Relaxed point defects in Mg3Ta4O12F2 (C2/c)

Each is one defect in a periodic cell, named by the atoms that it adds and removes. Nearby atoms may have rearranged, and its site needn't be the most stable one. Unless it was free, the lattice is the bulk crystal's, which may come from another functional.

One interstitial Ta atom (F16Mg24O96Ta33, charge +4, atomic moments summing to 0.8 μB), loosely relaxed in r2SCAN:
169
Lattice="0 -11.4129 0 0.8795 -5.7065 -10.0979 16.5997 2.8532 0.2392" pbc="T T T"
O 6.611 -10.772 -9.985
O 6.624 -5.071 -9.979
O 11.507 -12.071 -9.911
O 16.169 -12.087 -9.663
O 16.161 -6.438 -9.579
O 16.362 -3.548 -9.516
O 4.301 -14.948 -9.373
O 4.464 -12.129 -9.375
O 4.285 -9.254 -9.369
O 16.334 -9.227 -9.38
O 4.468 -6.375 -9.398
Mg 10.313 -10.546 -9.183
Mg 10.274 -4.795 -9.186
Ta 12.557 -13.277 -9.07
Ta 12.35 -7.515 -9.077
F 8.998 -14.785 -9.031
F 9.014 -9.105 -9.038
Mg 0.839 -16.253 -8.829
Ta 15.144 -10.686 -8.816
Ta 1.026 -10.477 -8.789
Mg 15.003 -7.897 -8.799
Ta 15.11 -4.648 -8.825
Ta 3.133 -13.349 -8.635
Ta 3.113 -7.487 -8.625
F 9.179 -11.966 -8.401
Ta 5.603 -10.393 -8.388
F 9.156 -6.248 -8.388
Ta 5.627 -4.688 -8.372
Mg 7.834 -13.364 -8.241
Mg 7.84 -7.686 -8.245
O 13.909 -12.149 -8.05
O 13.775 -9.29 -8.099
O 13.841 -6.487 -8.084
O 13.719 -3.566 -8.051
O 1.838 -12.071 -7.965
O 1.851 -6.386 -7.919
O 2.063 -14.867 -7.808
O 2.02 -9.166 -7.803
O 11.569 -13.658 -7.458
O 6.397 -12.006 -7.457
O 6.677 -9.215 -7.528
O 6.393 -6.308 -7.465
O 6.69 -3.5 -7.52
O 11.33 -10.741 -7.403
O 11.503 -7.946 -7.447
O 11.3 -5.043 -7.404
O 15.923 -10.849 -7.072
O 16.131 -7.797 -7.089
O 15.884 -5.1 -7.106
O 16.132 -2.212 -6.976
O 4.088 -13.535 -6.862
O 4.233 -10.663 -6.857
O 4.072 -7.853 -6.868
O 4.253 -4.978 -6.864
Mg 10.111 -12.25 -6.672
Mg 10.078 -6.543 -6.642
F 8.794 -13.667 -6.51
Ta 12.401 -9.566 -6.538
F 8.771 -7.962 -6.506
Ta 12.342 -3.848 -6.523
Mg 0.59 -12.375 -6.275
Mg 0.596 -6.614 -6.299
Ta 14.938 -12.476 -6.238
Ta 14.881 -6.606 -6.183
Ta 2.832 -3.877 -6.065
Ta 2.893 -9.548 -5.968
Ta 5.39 -12.401 -5.866
F 8.974 -10.799 -5.906
Ta 5.377 -6.7 -5.865
F 8.966 -5.1 -5.876
Mg 7.624 -9.405 -5.73
Mg 7.638 -3.689 -5.725
O 13.497 -7.828 -5.558
O 1.618 -10.747 -5.454
O 13.68 -10.699 -5.535
O 13.688 -5.003 -5.531
O 13.483 -2.157 -5.519
O 1.621 -5.051 -5.391
O 1.849 -13.658 -5.296
O 1.858 -7.948 -5.278
O 11.372 -9.184 -4.952
O 6.449 -7.879 -5.004
O 6.462 -2.168 -5.008
O 11.048 -12.088 -4.871
O 6.187 -10.78 -4.938
O 11.061 -6.372 -4.861
O 6.194 -5.084 -4.95
O 11.342 -3.488 -4.924
O 15.9 -9.169 -4.507
O 15.715 -6.277 -4.516
O 15.697 -0.593 -4.538
O 15.902 -3.484 -4.439
O 4.041 -12.11 -4.33
O 3.878 -9.268 -4.3
O 4.035 -6.41 -4.334
O 3.87 -3.555 -4.331
Mg 9.893 -10.528 -4.166
Mg 9.885 -4.839 -4.128
F 8.578 -9.109 -3.997
Ta 12.117 -7.569 -4.007
F 8.58 -3.409 -3.984
Ta 12.1 -1.859 -4.004
Mg 0.393 -10.497 -3.794
Ta 14.714 -10.353 -3.816
Mg 0.376 -4.784 -3.77
Ta 14.702 -4.647 -3.739
Ta 2.623 -1.821 -3.582
Ta 2.607 -7.5 -3.531
F 8.744 -6.266 -3.353
Ta 5.187 -4.694 -3.363
F 8.718 -0.549 -3.392
Ta 5.203 -10.412 -3.326
Mg 7.411 -7.681 -3.209
Mg 7.408 -1.99 -3.215
O 13.282 -9.277 -3.008
O 13.443 -6.429 -3.029
O 13.266 -3.554 -2.977
O 13.43 -0.713 -3.038
O 1.411 -12.06 -2.903
O 1.392 -6.332 -2.852
O 1.623 -9.142 -2.776
O 1.622 -3.434 -2.767
O 6.255 -9.215 -2.475
O 6.244 -3.513 -2.483
O 10.85 -10.73 -2.36
O 11.129 -7.949 -2.407
O 5.967 -6.308 -2.414
O 11.131 -2.224 -2.384
O 5.978 -0.617 -2.411
O 10.858 -5.03 -2.327
O 15.473 0.609 -2.061
O 15.689 -7.943 -1.973
O 15.447 -5.111 -2.021
O 15.671 -2.208 -1.891
O 3.829 -10.689 -1.806
O 3.641 -7.823 -1.808
O 3.82 -4.969 -1.814
O 3.632 -2.148 -1.778
Mg 9.614 -0.802 -1.662
Mg 9.664 -6.555 -1.612
Ta 11.926 -9.569 -1.486
F 8.345 -7.959 -1.462
Ta 11.923 -3.857 -1.466
F 8.34 -2.25 -1.474
Ta 14.458 -0.954 -1.383
Ta 14.47 -6.774 -1.338
Mg 0.125 -6.672 -1.293
Mg 0.169 -0.912 -1.274
Ta 2.391 -9.576 -1.063
Ta 2.463 -3.794 -1.086
F 8.478 0.63 -0.85
Ta 4.951 -6.685 -0.825
F 8.522 -5.11 -0.831
Ta 4.968 -0.973 -0.82
Mg 7.172 -9.368 -0.672
Mg 7.186 -3.695 -0.681
O 13.062 -7.845 -0.481
O 13.219 -4.99 -0.466
O 13.242 0.698 -0.474
O 1.195 -10.761 -0.369
O 13.052 -2.076 -0.398
O 1.197 -5.038 -0.33
O 1.397 -7.959 -0.241
O 1.385 -2.272 -0.214
O 10.908 -9.17 0.113
O 6.008 -7.862 0.056
O 10.856 -3.437 0.112
O 6.017 -2.161 0.053
O 10.511 -0.589 0.133

F in place of one Mg atom (F17Mg23O96Ta32, charge +1, atomic moments summing to 1.7 μB), loosely relaxed in r2SCAN:
168
Lattice="0 -11.4129 0 0.8795 -5.7065 -10.0979 16.5997 2.8532 0.2392" pbc="T T T"
O 6.64 -10.78 -9.955
O 6.594 -5.073 -9.967
O 11.464 -12.092 -9.91
O 11.462 -6.382 -9.904
O 15.996 -11.957 -9.662
O 16.073 -6.355 -9.615
O 16.307 -3.663 -9.597
F 1.399 -16.045 -9.514
O 16.318 -9.214 -9.498
O 4.26 -14.999 -9.376
O 4.478 -12.138 -9.367
O 4.305 -9.303 -9.381
O 4.443 -6.413 -9.376
Mg 10.314 -10.555 -9.186
Mg 10.314 -4.841 -9.185
F 8.98 -14.84 -9.028
Ta 12.546 -13.266 -9.043
F 8.987 -9.131 -9.022
Ta 12.541 -7.563 -9.042
Ta 15.099 -10.383 -8.828
Ta 15.089 -4.719 -8.817
Mg 17.362 -7.655 -8.591
Ta 3.038 -7.583 -8.597
Ta 3.008 -13.232 -8.548
F 9.147 -11.99 -8.399
Ta 5.578 -10.408 -8.358
F 9.144 -6.272 -8.394
Ta 5.577 -4.714 -8.369
Mg 7.82 -13.407 -8.235
Mg 7.823 -7.693 -8.239
O 13.831 -12.121 -8.062
O 13.657 -9.276 -8.06
O 13.665 -3.567 -8.064
O 13.841 -6.447 -8.048
O 1.82 -12.025 -7.901
O 1.852 -6.467 -7.864
O 2.06 -9.209 -7.813
O 2.081 -14.732 -7.703
O 11.521 -13.648 -7.456
O 6.662 -9.221 -7.514
O 11.515 -7.938 -7.452
O 6.383 -6.322 -7.451
O 6.658 -3.527 -7.519
O 6.406 -12.018 -7.437
O 11.243 -10.734 -7.38
O 11.249 -5.027 -7.382
O 15.871 -10.823 -7.087
O 15.871 -5.145 -7.087
O 16.093 -7.934 -6.963
O 15.964 -2.317 -6.897
O 4.114 -13.517 -6.839
O 4.253 -10.699 -6.83
O 4.089 -7.866 -6.842
O 4.232 -4.987 -6.838
Mg 10.091 -12.271 -6.661
Mg 10.096 -6.561 -6.659
F 8.764 -13.693 -6.502
Ta 12.32 -9.553 -6.512
F 8.763 -7.974 -6.501
Ta 12.327 -3.851 -6.512
Ta 14.869 -12.429 -6.317
Mg 0.555 -12.337 -6.29
Ta 14.899 -6.737 -6.295
Ta 2.802 -9.596 -6.081
Ta 2.798 -3.866 -6.052
Mg 17.134 -3.742 -6.128
F 8.928 -10.829 -5.875
Ta 5.359 -6.708 -5.861
F 8.926 -5.129 -5.873
Ta 5.378 -12.415 -5.849
Mg 7.607 -9.408 -5.716
Mg 7.599 -3.713 -5.71
O 13.606 -10.681 -5.519
O 13.445 -7.845 -5.533
O 13.627 -4.985 -5.529
O 13.424 -2.128 -5.538
O 1.598 -10.76 -5.379
O 1.577 -5.052 -5.393
O 1.83 -13.65 -5.252
O 1.804 -7.957 -5.325
O 6.442 -7.876 -4.99
O 6.456 -2.177 -4.979
O 11.017 -12.089 -4.858
O 6.185 -10.774 -4.925
O 11.296 -9.176 -4.922
O 11.028 -6.381 -4.856
O 6.165 -5.084 -4.925
O 11.299 -3.478 -4.926
O 15.642 -6.332 -4.551
O 15.631 -0.613 -4.571
O 15.885 -9.228 -4.426
O 15.891 -3.538 -4.444
O 4.032 -12.114 -4.307
O 3.841 -9.257 -4.325
O 4.012 -6.402 -4.329
O 3.861 -3.55 -4.311
Mg 9.871 -10.548 -4.134
Mg 9.871 -4.848 -4.134
F 8.54 -9.131 -3.974
Ta 12.104 -7.562 -3.989
F 8.546 -3.428 -3.971
Ta 12.097 -1.851 -3.99
Mg 0.343 -10.511 -3.772
Ta 14.659 -10.416 -3.791
Ta 14.666 -4.702 -3.777
Ta 2.559 -7.51 -3.639
Mg 16.91 -1.937 -3.554
Ta 2.595 -1.829 -3.532
Ta 5.153 -10.407 -3.359
F 8.705 -6.284 -3.349
Ta 5.145 -4.685 -3.339
F 8.704 -0.566 -3.345
Mg 7.374 -7.695 -3.188
Mg 7.383 -1.986 -3.184
O 13.247 -9.276 -2.998
O 13.4 -6.43 -3.003
O 13.228 -3.576 -3.016
O 13.386 -0.726 -3.006
O 1.372 -6.363 -2.884
O 1.387 -12.064 -2.836
O 1.618 -9.13 -2.773
O 1.609 -3.454 -2.76
O 6.209 -9.227 -2.467
O 6.231 -3.522 -2.46
O 11.088 -7.947 -2.398
O 5.949 -6.318 -2.404
O 11.072 -2.237 -2.403
O 5.942 -0.598 -2.393
O 10.81 -10.738 -2.338
O 10.803 -5.036 -2.337
O 15.413 0.56 -2.056
O 15.422 -5.116 -2.041
O 15.702 -7.911 -1.894
O 15.647 -2.216 -1.937
O 3.796 -10.661 -1.783
O 3.638 -7.827 -1.81
O 3.813 -4.99 -1.793
O 3.641 -2.129 -1.794
Mg 9.655 -6.572 -1.614
Mg 9.657 -0.853 -1.611
Ta 11.901 -9.577 -1.464
F 8.319 -7.983 -1.454
Ta 11.882 -3.856 -1.473
F 8.327 -2.265 -1.449
Ta 14.432 -6.73 -1.261
Ta 14.432 -1.04 -1.266
Ta 2.56 -9.322 -1.107
Mg 16.663 1.81 -1.053
Ta 2.358 -3.884 -1.026
Mg 16.692 -3.767 -1.025
Ta 4.972 -6.632 -0.78
F 8.486 -5.128 -0.825
Ta 4.918 -0.994 -0.805
F 8.486 0.58 -0.824
Mg 7.155 -9.42 -0.668
Mg 7.175 -3.694 -0.664
O 1.195 -10.838 -0.541
O 13.015 -7.858 -0.486
O 13.157 -4.983 -0.479
O 13 -2.15 -0.49
O 13.16 0.683 -0.477
O 1.152 -5.067 -0.359
O 1.393 -7.947 -0.233
O 1.389 -2.282 -0.244
O 10.865 -9.182 0.12
O 6.006 -7.873 0.052
O 10.855 -3.473 0.12
O 6.006 -2.164 0.059

F in place of one Mg atom (F17Mg23O96Ta32, charge -1), loosely relaxed in r2SCAN:
168
Lattice="0 -11.4129 0 0.8795 -5.7065 -10.0979 16.5997 2.8532 0.2392" pbc="T T T"
O 6.627 -10.794 -9.959
O 6.609 -5.076 -9.952
O 11.457 -12.095 -9.908
O 11.461 -6.388 -9.901
F 1.823 -16.014 -9.731
O 16.018 -11.947 -9.654
O 16.067 -6.341 -9.622
O 16.301 -3.602 -9.574
O 16.316 -9.205 -9.497
O 4.302 -14.972 -9.37
O 4.308 -9.306 -9.383
O 4.487 -12.126 -9.346
O 4.464 -6.415 -9.35
Mg 10.322 -10.552 -9.189
Mg 10.33 -4.842 -9.184
F 8.98 -14.844 -9.02
Ta 12.552 -13.27 -9.042
F 8.976 -9.136 -9.022
Ta 12.549 -7.569 -9.034
Ta 15.122 -10.414 -8.837
Ta 15.114 -4.685 -8.828
Ta 3.022 -7.572 -8.586
Mg 17.337 -7.642 -8.59
Ta 3.003 -13.211 -8.538
F 9.14 -11.99 -8.397
Ta 5.577 -10.415 -8.368
F 9.14 -6.274 -8.393
Ta 5.578 -4.714 -8.363
Mg 7.814 -13.406 -8.227
Mg 7.815 -7.692 -8.235
O 13.818 -12.129 -8.062
O 13.642 -9.282 -8.068
O 13.65 -3.569 -8.073
O 13.827 -6.447 -8.043
O 1.812 -12.013 -7.888
O 2.056 -9.206 -7.801
O 1.874 -6.455 -7.846
O 2.092 -14.746 -7.743
O 11.508 -13.651 -7.462
O 6.666 -9.229 -7.517
O 11.501 -7.938 -7.455
O 6.664 -3.531 -7.507
O 6.409 -12.02 -7.427
O 11.23 -10.732 -7.38
O 6.39 -6.321 -7.432
O 11.242 -5.023 -7.377
O 15.853 -10.802 -7.085
O 15.873 -5.133 -7.092
O 16.089 -7.916 -6.964
O 15.974 -2.302 -6.887
O 4.108 -13.506 -6.829
O 4.251 -10.695 -6.825
O 4.096 -7.871 -6.83
O 4.242 -4.983 -6.828
Mg 10.103 -12.275 -6.663
Mg 10.107 -6.563 -6.658
F 8.76 -13.689 -6.494
Ta 12.327 -9.555 -6.524
F 8.758 -7.972 -6.498
Ta 12.34 -3.848 -6.515
Ta 14.89 -12.443 -6.335
Ta 14.89 -6.718 -6.305
Ta 2.792 -9.588 -6.069
Mg 17.121 -9.476 -6.057
Ta 2.783 -3.865 -6.076
Mg 17.128 -3.725 -6.131
F 8.919 -10.833 -5.872
Ta 5.347 -6.713 -5.853
F 8.92 -5.129 -5.869
Ta 5.377 -12.4 -5.839
Mg 7.597 -9.412 -5.711
Mg 7.591 -3.715 -5.699
O 13.584 -10.681 -5.51
O 13.443 -7.842 -5.539
O 13.619 -4.988 -5.53
O 13.417 -2.133 -5.537
O 1.587 -10.754 -5.371
O 1.581 -5.041 -5.388
O 1.831 -13.653 -5.267
O 1.814 -7.955 -5.298
O 6.441 -7.877 -4.983
O 6.454 -2.173 -4.974
O 11.007 -12.091 -4.857
O 6.179 -10.774 -4.913
O 11.292 -9.17 -4.934
O 11.024 -6.383 -4.854
O 6.163 -5.088 -4.91
O 11.289 -3.477 -4.935
O 15.638 -6.327 -4.557
O 15.629 -0.61 -4.567
O 15.872 -9.229 -4.439
O 15.893 -3.544 -4.426
O 4.028 -12.118 -4.297
O 3.843 -9.265 -4.315
O 4.015 -6.416 -4.309
O 3.856 -3.559 -4.314
Mg 9.885 -10.543 -4.138
Mg 9.886 -4.842 -4.138
F 8.543 -9.13 -3.975
Ta 12.116 -7.559 -3.989
F 8.539 -3.432 -3.964
Ta 12.104 -1.855 -4.002
Ta 14.649 -10.42 -3.806
Ta 14.663 -4.703 -3.774
Ta 2.556 -7.529 -3.59
Mg 16.896 -1.943 -3.559
Mg 16.903 -7.656 -3.521
Ta 2.592 -1.847 -3.543
Ta 5.143 -10.391 -3.33
F 8.7 -6.277 -3.347
Ta 5.128 -4.696 -3.332
F 8.697 -0.565 -3.34
Mg 7.376 -7.689 -3.185
Mg 7.372 -1.984 -3.175
O 13.229 -9.283 -3.011
O 13.394 -6.427 -3.004
O 13.22 -3.573 -3.017
O 13.377 -0.727 -3.003
O 1.366 -12.09 -2.878
O 1.378 -6.353 -2.871
O 1.611 -3.463 -2.76
O 1.602 -9.126 -2.744
O 6.234 -9.221 -2.463
O 6.22 -3.529 -2.459
O 11.078 -7.947 -2.41
O 5.94 -6.327 -2.392
O 11.065 -2.235 -2.414
O 5.941 -0.599 -2.386
O 10.801 -10.733 -2.335
O 10.793 -5.033 -2.338
O 15.4 0.562 -2.063
O 15.426 -5.106 -2.042
O 15.673 -7.906 -1.908
O 15.647 -2.204 -1.932
O 3.835 -10.62 -1.774
O 3.629 -7.869 -1.789
O 3.803 -4.998 -1.783
O 3.632 -2.118 -1.789
Mg 9.67 -6.572 -1.615
Mg 9.67 -0.861 -1.612
Ta 11.9 -9.567 -1.464
Ta 11.879 -3.853 -1.469
F 8.323 -7.976 -1.448
F 8.318 -2.267 -1.445
Ta 14.428 -1.032 -1.252
Ta 14.451 -6.727 -1.235
Mg 16.589 1.822 -1.054
Ta 2.456 -9.398 -1.029
Ta 2.343 -3.876 -1.014
Mg 16.679 -3.754 -1.022
O 1.428 -11.101 -0.822
Ta 4.937 -6.673 -0.787
F 8.479 -5.13 -0.824
Ta 4.907 -0.984 -0.797
F 8.484 0.577 -0.819
Mg 7.159 -9.418 -0.659
Mg 7.157 -3.706 -0.661
O 12.999 -7.854 -0.493
O 13.143 -4.97 -0.489
O 12.99 -2.148 -0.493
O 13.16 0.694 -0.483
O 1.145 -5.06 -0.345
O 1.427 -7.869 -0.239
O 1.367 -2.3 -0.227
O 10.851 -9.182 0.11
O 6.008 -7.874 0.06
O 10.835 -3.468 0.111
O 6.002 -2.161 0.056

F in place of one Mg atom (F17Mg23O96Ta32, charge -3), loosely relaxed in r2SCAN:
168
Lattice="0 -11.4129 0 0.8795 -5.7065 -10.0979 16.5997 2.8532 0.2392" pbc="T T T"
O 6.614 -10.789 -9.966
O 6.65 -5.075 -9.965
O 11.466 -12.092 -9.895
O 11.459 -6.388 -9.887
O 15.86 -12.025 -9.56
O 16.058 -6.34 -9.598
O 16.265 -3.551 -9.597
O 16.33 -9.247 -9.503
O 4.278 -15.054 -9.38
O 4.295 -9.28 -9.408
O 4.493 -12.14 -9.338
O 4.667 -6.49 -9.25
Mg 10.333 -10.549 -9.17
Mg 10.334 -4.835 -9.17
F 8.992 -14.834 -9.018
Ta 12.589 -13.252 -9.041
F 8.987 -9.142 -9.014
Ta 12.55 -7.572 -9.022
Mg 0.78 -10.5 -8.857
Ta 15.109 -10.433 -8.841
Ta 15.122 -4.675 -8.831
Ta 2.97 -7.387 -8.726
Ta 3.019 -13.282 -8.576
F 9.151 -11.987 -8.384
Ta 5.56 -10.399 -8.398
F 9.158 -6.278 -8.378
Ta 5.598 -4.726 -8.381
Mg 7.8 -13.393 -8.223
Mg 7.807 -7.687 -8.226
O 13.637 -9.273 -8.052
O 13.659 -3.563 -8.067
O 13.768 -12.11 -7.987
O 13.823 -6.432 -8.035
O 1.832 -12.052 -7.943
O 2.06 -9.126 -7.873
O 1.833 -6.42 -7.784
O 2.098 -14.799 -7.743
O 11.516 -13.649 -7.463
O 6.66 -9.225 -7.527
O 6.673 -3.522 -7.514
O 6.407 -12.003 -7.426
O 11.239 -10.725 -7.355
O 11.513 -7.932 -7.438
O 6.446 -6.291 -7.38
O 11.247 -5.013 -7.357
O 15.852 -10.793 -7.074
O 15.863 -5.112 -7.082
O 16.102 -7.895 -7.003
O 4.067 -7.806 -6.901
O 4.114 -13.524 -6.827
O 4.248 -10.674 -6.844
O 4.256 -4.982 -6.824
O 15.958 -2.278 -6.802
Mg 10.112 -12.274 -6.652
Mg 10.115 -6.571 -6.64
F 8.769 -13.687 -6.491
Ta 12.352 -9.56 -6.492
F 8.763 -7.983 -6.492
Ta 12.34 -3.823 -6.504
Mg 0.577 -12.33 -6.353
Ta 14.897 -12.391 -6.269
Ta 14.902 -6.719 -6.315
Ta 2.787 -9.503 -6.15
Ta 2.792 -3.874 -6.068
Mg 17.133 -3.72 -6.068
F 8.915 -10.832 -5.864
Ta 5.316 -6.721 -5.866
F 8.932 -5.125 -5.862
Ta 5.365 -12.383 -5.848
Mg 7.565 -9.42 -5.709
Mg 7.569 -3.724 -5.706
O 1.61 -10.719 -5.459
O 13.452 -7.831 -5.524
O 13.616 -4.982 -5.514
O 13.413 -2.116 -5.51
O 13.606 -10.642 -5.447
O 1.574 -5.021 -5.353
O 1.844 -13.644 -5.266
O 1.829 -7.948 -5.277
O 6.429 -7.88 -4.994
O 6.452 -2.16 -4.99
O 6.166 -10.78 -4.897
O 11.273 -9.147 -4.938
O 6.161 -5.087 -4.905
O 11.293 -3.46 -4.922
O 11.016 -12.074 -4.842
O 11.036 -6.373 -4.834
O 15.644 -6.331 -4.565
O 15.93 -9.245 -4.547
O 15.622 -0.574 -4.501
O 3.892 -9.261 -4.373
O 15.878 -3.555 -4.382
O 4.019 -12.125 -4.289
O 4.018 -6.436 -4.299
O 3.859 -3.56 -4.301
Mg 9.878 -10.533 -4.131
Mg 9.888 -4.833 -4.131
F 8.532 -9.127 -3.975
Ta 12.119 -7.562 -3.964
F 8.535 -3.43 -3.974
Ta 12.12 -1.829 -3.977
Mg 0.34 -10.538 -3.831
Ta 14.646 -4.727 -3.762
Ta 14.718 -10.32 -3.719
Ta 2.58 -7.614 -3.506
Mg 16.916 -1.963 -3.517
Ta 2.585 -1.848 -3.528
Ta 5.096 -10.383 -3.319
F 8.701 -6.279 -3.344
Ta 5.127 -4.72 -3.33
F 8.7 -0.573 -3.339
Mg 7.349 -7.685 -3.189
Mg 7.356 -1.985 -3.183
O 13.142 -9.322 -3.044
O 13.41 -6.46 -2.962
O 13.222 -3.579 -3.007
O 13.388 -0.718 -2.969
O 1.362 -12.072 -2.868
O 1.363 -6.421 -2.855
O 1.712 -9.254 -2.81
O 1.621 -3.477 -2.763
O 6.226 -9.232 -2.464
O 6.221 -3.536 -2.467
O 11.06 -7.942 -2.399
O 5.958 -6.323 -2.377
O 11.073 -2.224 -2.402
O 5.959 -0.608 -2.398
O 10.773 -10.728 -2.316
O 10.79 -5.027 -2.33
O 15.38 -8.235 -2.202
O 15.415 -5.168 -2.03
O 15.452 0.543 -2.016
O 15.651 -2.238 -1.9
O 3.814 -10.682 -1.771
O 3.661 -7.852 -1.795
O 3.802 -5.008 -1.781
O 3.626 -2.118 -1.768
Mg 9.669 -6.572 -1.608
Mg 9.665 -0.867 -1.602
Ta 11.888 -9.568 -1.452
F 8.323 -7.981 -1.455
Ta 11.887 -3.857 -1.454
F 8.337 -2.293 -1.463
Ta 14.582 -6.845 -1.254
Mg 0.113 -6.688 -1.242
Ta 14.454 -1.035 -1.244
Mg 0.117 -0.88 -1.21
F 0.16 -9.863 -1.072
Ta 2.337 -3.903 -1.003
Ta 2.221 -9.757 -0.92
Ta 4.896 -6.727 -0.803
F 8.49 -5.138 -0.81
Ta 4.944 -0.994 -0.807
F 8.487 0.575 -0.806
Mg 7.15 -9.415 -0.66
Mg 7.149 -3.73 -0.662
O 13.001 -7.845 -0.51
O 13.128 -4.953 -0.478
O 12.994 -2.142 -0.479
O 13.155 0.701 -0.473
O 1.168 -5.134 -0.361
O 1.274 -2.391 -0.259
O 1.447 -7.978 -0.22
O 1.713 0.069 -0.153
O 6.065 -2.164 0.035
O 10.854 -9.174 0.127
O 6.015 -7.88 0.068
O 10.83 -3.462 0.121

F in place of one Mg atom (F17Mg23O96Ta32, charge -2, atomic moments summing to 0.9 μB), loosely relaxed in r2SCAN:
168
Lattice="0 -11.4129 0 0.8795 -5.7065 -10.0979 16.5997 2.8532 0.2392" pbc="T T T"
O 6.6 -10.79 -9.963
O 6.641 -5.07 -9.959
O 11.452 -12.097 -9.908
O 11.457 -6.389 -9.901
O 15.947 -11.98 -9.661
O 16.049 -6.347 -9.603
O 16.281 -3.589 -9.568
O 16.317 -9.23 -9.506
O 4.341 -14.978 -9.355
O 4.279 -9.277 -9.396
O 4.474 -12.125 -9.336
Mg 10.325 -10.551 -9.186
O 4.697 -6.517 -9.222
Mg 10.326 -4.84 -9.183
F 8.988 -14.834 -9.02
Ta 12.546 -13.271 -9.038
F 8.98 -9.146 -9.019
Ta 12.55 -7.57 -9.039
Ta 15.118 -10.434 -8.848
Ta 15.109 -4.685 -8.822
Ta 2.972 -7.433 -8.675
Ta 3.003 -13.259 -8.566
Mg 17.357 -7.645 -8.606
F 9.145 -11.983 -8.39
Ta 5.549 -10.399 -8.389
F 9.146 -6.28 -8.396
Ta 5.623 -4.709 -8.354
Mg 7.81 -13.387 -8.219
Mg 7.806 -7.692 -8.233
O 13.641 -9.286 -8.074
O 13.639 -3.569 -8.073
O 13.799 -12.133 -8.046
O 13.816 -6.444 -8.038
O 1.81 -12.044 -7.924
O 2.103 -14.798 -7.753
O 2.043 -9.143 -7.847
O 1.823 -6.439 -7.781
O 11.498 -13.651 -7.46
O 6.65 -9.221 -7.531
O 11.505 -7.942 -7.457
O 6.694 -3.514 -7.493
O 6.395 -12.006 -7.429
O 11.239 -10.737 -7.38
O 6.438 -6.294 -7.378
O 11.238 -5.021 -7.372
O 15.854 -10.808 -7.092
O 15.856 -5.127 -7.08
O 16.089 -7.911 -6.983
O 4.057 -7.818 -6.871
O 4.101 -13.517 -6.825
O 4.237 -10.677 -6.832
O 4.256 -4.973 -6.829
O 15.958 -2.306 -6.849
Mg 10.102 -12.269 -6.657
Mg 10.102 -6.569 -6.663
F 8.766 -13.677 -6.482
Ta 12.34 -9.561 -6.523
F 8.757 -7.979 -6.501
Ta 12.333 -3.842 -6.511
Ta 14.892 -12.428 -6.315
Mg 0.55 -12.325 -6.322
Ta 14.89 -6.723 -6.312
Ta 2.776 -9.526 -6.127
Ta 2.787 -3.865 -6.069
Mg 17.122 -3.727 -6.071
F 8.917 -10.825 -5.877
Ta 5.314 -6.716 -5.855
F 8.921 -5.125 -5.871
Ta 5.361 -12.394 -5.847
Mg 7.575 -9.413 -5.721
Mg 7.578 -3.72 -5.691
O 13.591 -10.669 -5.495
O 13.439 -7.84 -5.538
O 13.611 -4.983 -5.528
O 13.408 -2.126 -5.534
O 1.592 -10.725 -5.419
O 1.575 -5.021 -5.364
O 1.835 -13.637 -5.258
O 1.811 -7.96 -5.253
O 6.419 -7.886 -4.991
O 6.448 -2.165 -4.986
O 11.011 -12.08 -4.856
O 6.179 -10.777 -4.919
O 11.278 -9.17 -4.949
O 11.012 -6.386 -4.86
O 6.147 -5.092 -4.894
O 11.287 -3.469 -4.929
O 15.628 -6.325 -4.564
O 15.897 -9.241 -4.483
O 15.622 -0.603 -4.544
O 15.883 -3.538 -4.402
O 4.025 -12.118 -4.282
O 3.872 -9.262 -4.348
O 4.007 -6.442 -4.287
O 3.85 -3.556 -4.298
Mg 9.873 -10.539 -4.14
Mg 9.883 -4.842 -4.143
F 8.533 -9.124 -3.983
Ta 12.098 -7.569 -3.997
F 8.536 -3.438 -3.968
Ta 12.112 -1.84 -3.997
Ta 14.677 -10.391 -3.776
Ta 14.651 -4.706 -3.775
Mg 16.916 -7.66 -3.551
Ta 2.568 -7.601 -3.51
Mg 16.915 -1.954 -3.53
Ta 2.577 -1.832 -3.52
Ta 5.128 -10.375 -3.351
F 8.693 -6.277 -3.351
F 8.702 -0.577 -3.35
Ta 5.108 -4.712 -3.319
Mg 7.352 -7.682 -3.191
Mg 7.37 -1.995 -3.187
O 13.191 -9.296 -3.03
O 13.351 -6.406 -3.011
O 13.219 -3.567 -3.017
O 13.384 -0.721 -2.995
O 1.365 -6.406 -2.853
O 1.368 -12.058 -2.825
O 1.614 -3.459 -2.757
O 1.673 -9.225 -2.743
O 6.233 -9.226 -2.467
O 6.213 -3.536 -2.461
O 11.061 -7.95 -2.416
O 5.929 -6.334 -2.374
O 11.065 -2.224 -2.417
O 5.986 -0.605 -2.411
O 10.786 -10.734 -2.336
O 10.782 -5.024 -2.341
O 15.482 -7.998 -2.083
O 15.419 -5.139 -2.048
O 15.412 0.584 -2.038
O 15.654 -2.207 -1.911
O 3.857 -10.669 -1.787
O 3.781 -5.009 -1.776
O 3.633 -2.104 -1.765
O 3.63 -7.907 -1.746
Mg 9.665 -6.572 -1.62
Mg 9.661 -0.864 -1.614
Ta 11.889 -9.572 -1.463
F 8.321 -7.976 -1.458
Ta 11.873 -3.846 -1.474
F 8.334 -2.292 -1.463
Ta 14.424 -6.753 -1.271
Ta 14.445 -1.019 -1.248
Ta 2.321 -3.887 -0.995
Mg 16.697 -3.814 -1.01
Mg 16.66 1.987 -0.991
Ta 2.363 -9.653 -0.932
Ta 4.894 -6.719 -0.788
F 8.481 -5.14 -0.822
Ta 4.974 -0.989 -0.837
F 8.484 0.579 -0.821
F 0.515 -10.255 -0.731
Mg 7.156 -9.406 -0.661
Mg 7.149 -3.733 -0.664
O 12.966 -7.855 -0.506
O 13.124 -4.965 -0.5
O 12.989 -2.139 -0.496
O 13.15 0.7 -0.478
O 1.156 -5.119 -0.353
O 1.441 -7.974 -0.223
O 1.261 -2.362 -0.246
O 6.064 -2.16 0.03
O 2.122 -0.008 0
O 10.84 -9.184 0.112
O 6.014 -7.871 0.075
O 10.83 -3.465 0.108
